Relaxed structures from a DFT study of one K atom on free-standing graphene with a six-atom hole (one ring) whose 6 rim atoms each carry one H

They can include metastable forms and reference structures, such as a clean host or a free molecule. Learned potentials proposed many of the starting structures, and made any amorphous part.

A slab (C66H6K), relaxed in r2SCAN+rVV10:
73
Lattice="14.7285 0 0 -7.3642 12.7552 0 0 0 14" pbc="T T F"
H -0.039 1.761 5.646
H 1.542 0.847 5.67
C 2.47 1.385 5.75
C -0.037 2.833 5.733
C 2.438 2.775 5.72
C 1.183 3.5 5.715
C -1.255 3.495 5.841
C 3.658 3.494 5.801
C 1.195 4.916 5.797
C 3.652 0.661 5.86
H 13.123 0.851 5.945
C 4.883 1.363 5.9
C 4.884 2.78 5.877
C 12.228 2.775 5.92
C 6.108 3.49 5.94
C -1.263 4.911 5.889
C 3.656 4.913 5.857
C -0.036 5.62 5.871
C 2.425 5.624 5.856
C 4.88 5.619 5.944
C -0.033 7.036 5.937
C 2.425 7.036 5.942
C -3.712 11.978 5.943
C 6.109 0.651 5.963
C 8.556 0.653 6.016
C 11.012 0.665 6.026
C 7.331 1.362 5.986
C 9.779 1.365 6.015
C 12.191 1.389 5.965
C 7.333 2.781 5.978
C 9.784 2.78 5.995
C 8.555 3.491 5.996
C 11.006 3.493 5.965
C 6.11 4.905 5.963
C 8.558 4.904 6.005
C 11.011 4.908 5.975
C -2.492 5.617 5.957
C 7.331 5.611 6.009
C 9.785 5.615 6.008
C -2.488 7.03 5.988
C 4.877 7.028 6.005
C 7.332 7.028 6.048
C 9.789 7.027 6.031
C -3.713 7.737 6.024
C -1.26 7.741 5.979
C 1.192 7.745 5.961
C 3.647 7.739 6.004
C -3.709 9.152 6.03
C -1.256 9.155 6.001
C 1.193 9.156 6.006
C -4.931 9.87 6.049
C -2.486 9.865 6.008
C -0.033 9.865 6.006
C 2.42 9.864 6.042
C -4.894 11.254 5.994
C -2.479 11.279 5.98
C -0.031 11.283 6.008
H -5.827 11.792 5.981
C -1.256 11.99 5.982
C 1.19 11.992 6.024
C 6.103 7.733 6.061
C 8.558 7.733 6.062
C 6.113 9.146 6.118
C 8.549 9.148 6.093
C 3.644 9.153 6.057
C 7.33 9.807 6.145
C 4.862 9.868 6.113
C 2.417 11.279 6.05
C 4.828 11.253 6.129
C 3.647 11.979 6.074
H 7.33 10.883 6.191
H 5.759 11.791 6.17
K 2.293 3.978 8.354

A slab (C66H6K), relaxed in r2SCAN+rVV10:
73
Lattice="14.7285 0 0 -7.3642 12.7552 0 0 0 14" pbc="T T F"
H 1.54 0.85 5.684
C 2.47 1.388 5.747
H -0.036 1.76 5.663
C -0.035 2.834 5.734
C 2.438 2.776 5.715
C 1.184 3.501 5.711
C 3.654 0.663 5.835
C 4.885 2.782 5.844
C -1.254 3.497 5.822
C 3.659 3.495 5.778
C 1.196 4.917 5.775
C 3.658 4.915 5.821
C -0.035 5.622 5.839
C 2.426 5.625 5.821
C 6.111 0.653 5.917
H 13.124 0.853 5.907
C 4.884 1.365 5.865
C 7.332 1.364 5.935
C 12.192 1.392 5.922
C 7.334 2.783 5.928
C 9.785 2.783 5.943
C 12.229 2.778 5.886
C 6.11 3.493 5.895
C 8.556 3.493 5.942
C 11.007 3.496 5.92
C -1.262 4.913 5.858
C 6.111 4.907 5.91
C 8.559 4.907 5.947
C 11.012 4.91 5.926
C -2.491 5.62 5.911
C 4.882 5.621 5.893
C 7.333 5.614 5.948
C 9.786 5.617 5.95
C -2.486 7.032 5.934
C -0.031 7.038 5.892
C 2.426 7.039 5.893
C 4.879 7.031 5.941
C -1.258 7.744 5.927
C 1.193 7.747 5.909
C 3.648 7.741 5.941
C -1.254 9.157 5.945
C 1.194 9.158 5.947
C -0.031 9.867 5.949
C -4.892 11.255 5.937
C -2.478 11.281 5.93
H -5.824 11.793 5.922
C -3.71 11.98 5.9
C -1.255 11.992 5.933
C 8.557 0.655 5.959
C 11.012 0.667 5.967
C 9.78 1.367 5.958
C 7.333 7.031 5.976
C 9.79 7.029 5.966
C -3.712 7.739 5.962
C 6.105 7.735 5.985
C 8.56 7.735 5.988
C 6.115 9.149 6.029
C -3.707 9.154 5.966
C 3.645 9.155 5.983
C 8.551 9.15 6.012
C -4.93 9.871 5.979
C -2.484 9.866 5.95
C 2.421 9.867 5.974
C 4.864 9.871 6.026
C -0.03 11.285 5.952
C 2.418 11.281 5.983
C 4.83 11.255 6.04
C 1.191 11.994 5.964
C 3.648 11.981 6.002
C 7.331 9.81 6.051
H 7.331 10.886 6.086
H 5.761 11.792 6.068
K 2.317 4.018 8.337

A slab (C66H6K), relaxed in r2SCAN+rVV10:
73
Lattice="14.7285 0 0 -7.3642 12.7552 0 0 0 14" pbc="T T F"
H 0.002 1.796 5.627
C 0 2.869 5.712
H 1.574 0.886 5.779
H 13.149 0.884 5.817
C 2.472 2.814 5.831
C -1.226 3.532 5.777
C 1.224 3.536 5.762
C -1.234 4.952 5.835
C 1.234 4.953 5.825
C -0.002 5.661 5.843
C 3.683 0.703 5.946
C 2.502 1.426 5.853
C 12.22 1.425 5.877
C 12.255 2.814 5.851
C 3.689 3.533 5.907
C 11.035 3.532 5.921
C 3.687 4.949 5.931
C 11.039 4.948 5.94
C -2.465 5.658 5.915
C 2.46 5.659 5.906
C -0.001 7.076 5.919
C 6.139 0.692 6.001
C 8.586 0.692 6.004
C 11.041 0.703 5.962
C 4.913 1.404 5.972
C 7.361 1.401 6.005
C 9.809 1.403 5.981
C 4.912 2.82 5.958
C 7.362 2.82 6.002
C 9.813 2.819 5.968
C 6.138 3.53 5.991
C 8.584 3.53 5.995
C 6.139 4.944 6.002
C 8.587 4.944 6.005
C 7.361 5.65 6.023
C 4.909 5.655 5.987
C 9.814 5.655 5.992
C -2.458 7.071 5.96
C 2.457 7.072 5.955
C 4.907 7.066 6.018
C 7.362 7.067 6.049
C 9.818 7.066 6.02
C -3.684 7.776 6.008
C -1.229 7.781 5.956
C 1.226 7.782 5.954
C 3.678 7.776 6.006
C -3.678 9.192 6.03
C -1.225 9.194 5.991
C 1.224 9.194 5.99
C 3.675 9.192 6.031
C -2.455 9.904 6.013
C -0.002 9.903 5.994
C 2.451 9.903 6.015
C -4.861 11.294 6.05
C -2.448 11.319 6.008
C -0.001 11.321 6.004
C 2.447 11.317 6.013
C -3.681 12.018 6.002
C -1.226 12.03 6.003
C 1.221 12.03 6.006
C 3.677 12.016 6.014
C 6.133 7.771 6.056
C 8.588 7.772 6.056
C 6.144 9.185 6.087
C 8.58 9.187 6.085
C 7.36 9.847 6.112
C -4.9 9.908 6.064
C 4.894 9.907 6.068
H 7.36 10.923 6.136
C 4.858 11.292 6.062
H -5.792 11.834 6.069
H 5.79 11.83 6.087
K 0.052 4.12 8.373

A slab (C66H6K), relaxed in r2SCAN+rVV10:
73
Lattice="14.7285 0 0 -7.3642 12.7552 0 0 0 14" pbc="T T F"
H 5.845 11.874 5.631
C 4.914 11.339 5.711
C 11.089 0.754 5.828
H 13.206 0.946 5.768
C 12.274 1.48 5.841
C 3.727 9.229 5.822
C 6.197 9.227 5.845
C 2.495 9.945 5.835
C 4.949 9.947 5.766
H 7.418 10.969 5.808
C 2.493 11.367 5.824
C 3.727 12.07 5.765
C 8.633 0.741 5.929
C 9.857 1.452 5.904
C 12.31 2.861 5.93
C 2.502 7.11 5.946
C 4.956 7.107 5.93
C 1.272 7.822 5.943
C 3.728 7.814 5.903
C 6.184 7.814 5.915
C 1.27 9.237 5.91
C 0.045 9.948 5.949
C 7.415 9.895 5.876
C 1.266 12.08 5.904
C 6.188 0.738 6.017
C 7.409 1.448 5.985
H 0.048 1.845 6.048
C 0.048 2.921 6.028
C 4.959 2.865 6.042
C 7.411 2.866 5.998
C 9.864 2.866 5.951
C -1.169 3.582 5.982
C 1.266 3.583 6.043
C 3.735 3.577 6.045
C 6.186 3.574 6.017
C 8.634 3.575 5.985
C 11.088 3.578 5.96
C -1.179 4.997 5.989
C 1.276 4.996 6.011
C 3.733 4.991 6.008
C 6.187 4.986 5.999
C 8.637 4.988 5.997
C 11.092 4.993 5.99
C -2.409 5.702 5.989
C 0.048 5.7 5.994
C 2.504 5.701 5.993
C 4.956 5.696 5.983
C 7.411 5.694 5.991
C 9.866 5.699 5.999
C -2.406 7.114 5.996
C 0.049 7.118 5.976
C 7.412 7.11 5.965
C 9.869 7.112 6.003
C -3.632 7.821 6.004
C -1.178 7.824 5.985
C 8.639 7.817 5.982
C -3.627 9.235 6.015
C -1.176 9.238 5.985
C 8.631 9.234 5.965
C -2.406 9.949 6.015
C -4.849 9.953 6.021
C -2.401 11.364 6.032
C 0.046 11.367 5.952
C -1.178 12.076 6.005
C 3.733 0.75 6.085
H 1.618 0.939 6.119
C 2.55 1.476 6.101
C 4.962 1.45 6.053
C 2.516 2.861 6.07
C -4.812 11.337 6.072
H -5.745 11.873 6.105
C -3.632 12.064 6.073
K 3.842 10.678 8.369

A slab (C66H6K), relaxed in r2SCAN+rVV10:
73
Lattice="14.7285 0 0 -7.3642 12.7552 0 0 0 14" pbc="T T F"
K 5.052 8.764 5.652
H 1.608 0.961 7.817
H 0.036 1.868 7.836
C 3.72 0.772 7.913
C 2.539 1.499 7.863
C 4.95 1.472 7.946
C 0.037 2.943 7.88
C 2.504 2.883 7.892
C -1.183 3.602 7.937
C 1.253 3.605 7.898
C 3.723 3.598 7.948
C 6.177 0.759 7.978
C 8.623 0.76 8.035
C 7.398 1.468 8.002
C 9.846 1.472 8.044
C 12.26 1.498 8.046
C 4.947 2.886 7.96
C 7.4 2.886 8.004
C 9.852 2.886 8.014
C 12.298 2.881 7.985
C 6.174 3.595 8
C 8.622 3.596 8.014
C 11.075 3.598 7.995
C -1.192 5.017 7.963
C 1.263 5.018 7.957
C 3.72 5.012 8.007
C 6.175 5.006 8.046
C 8.626 5.009 8.031
C 11.08 5.014 7.995
C -2.422 5.724 7.989
C 0.035 5.722 7.974
C 2.49 5.722 8.01
C 9.854 5.721 8.023
C -2.418 7.135 8.005
C 0.035 7.139 8.01
C 9.859 7.133 8.045
C -3.644 7.843 8.027
C -1.191 7.846 8.009
C -3.639 9.257 8.027
C -1.188 9.26 8.013
C -2.418 9.97 8.002
C 0.034 9.97 8.036
C -4.825 11.361 8.005
C -2.412 11.385 7.978
C 0.036 11.389 8.026
H -5.757 11.9 8.013
C -3.645 12.086 7.955
C -1.189 12.097 7.986
C 11.078 0.772 8.09
H 13.193 0.96 8.07
C 4.942 5.714 8.067
C 7.399 5.715 8.069
C 2.486 7.132 8.073
C 7.403 7.13 8.129
C 1.257 7.845 8.056
C 8.629 7.84 8.105
C 1.258 9.26 8.079
C 8.621 9.256 8.14
C -4.862 9.975 8.059
C 2.482 9.971 8.143
C 2.484 11.388 8.123
C 1.257 12.099 8.056
C 4.942 7.127 8.153
C 3.71 7.838 8.157
C 6.172 7.835 8.204
C 3.708 9.257 8.214
C 7.403 9.918 8.247
C 3.714 12.089 8.166
C 6.184 9.251 8.281
C 4.929 9.975 8.289
H 7.405 10.992 8.324
C 4.896 11.365 8.269
H 5.825 11.903 8.348

A slab (C66H6), relaxed in r2SCAN+rVV10:
72
Lattice="14.7285 0 0 -7.3642 12.7552 0 0 0 14" pbc="T T F"
C 3.685 0.706 7.022
C 6.141 0.691 7.023
C 8.584 0.691 7.022
C 11.04 0.706 7.019
H 1.572 0.892 7.028
H 13.153 0.892 7.025
C 2.504 1.43 7.025
C 4.914 1.405 7.023
C 7.362 1.399 7.023
C 9.811 1.405 7.021
C 12.221 1.43 7.023
H -0.002 1.801 7.023
C 2.467 2.815 7.025
C 4.91 2.819 7.023
C 7.362 2.822 7.023
C 9.815 2.819 7.022
C 12.258 2.815 7.023
C -0.002 2.877 7.024
C -1.22 3.538 7.024
C 1.216 3.538 7.024
C 3.687 3.53 7.023
C 6.14 3.53 7.022
C 8.585 3.53 7.022
C 11.038 3.53 7.022
C 3.683 4.949 7.021
C 6.138 4.942 7.019
C 8.586 4.942 7.019
C 11.042 4.949 7.021
C -1.229 4.951 7.023
C 1.225 4.952 7.023
C 7.362 5.647 7.016
C -2.46 5.657 7.021
C -0.002 5.655 7.022
C 2.456 5.657 7.021
C 4.906 5.654 7.017
C 9.819 5.654 7.018
C -2.459 7.069 7.018
C -0.002 7.076 7.021
C 2.455 7.069 7.018
C 4.904 7.065 7.012
C 7.362 7.067 7.009
C 9.821 7.065 7.013
C -3.682 7.773 7.014
C -1.226 7.78 7.02
C 1.222 7.78 7.019
C 3.678 7.773 7.012
C 6.136 7.771 7.006
C 8.589 7.771 7.007
C -3.677 9.193 7.011
C -1.224 9.193 7.019
C 1.22 9.193 7.018
C 3.673 9.192 7.009
C 6.145 9.185 6.996
C 8.58 9.185 6.997
C 7.362 9.846 6.986
C -4.897 9.907 7.004
C -2.455 9.903 7.016
C -0.002 9.901 7.02
C 2.451 9.903 7.014
C 4.893 9.907 7.001
H 7.362 10.922 6.972
C -4.861 11.293 7.008
C -2.451 11.317 7.019
C -0.002 11.324 7.021
C 2.447 11.317 7.016
C 4.857 11.292 7.003
H -5.793 11.831 7.006
H 5.789 11.83 6.999
C -3.68 12.017 7.017
C -1.224 12.031 7.022
C 1.22 12.031 7.02
C 3.675 12.016 7.013
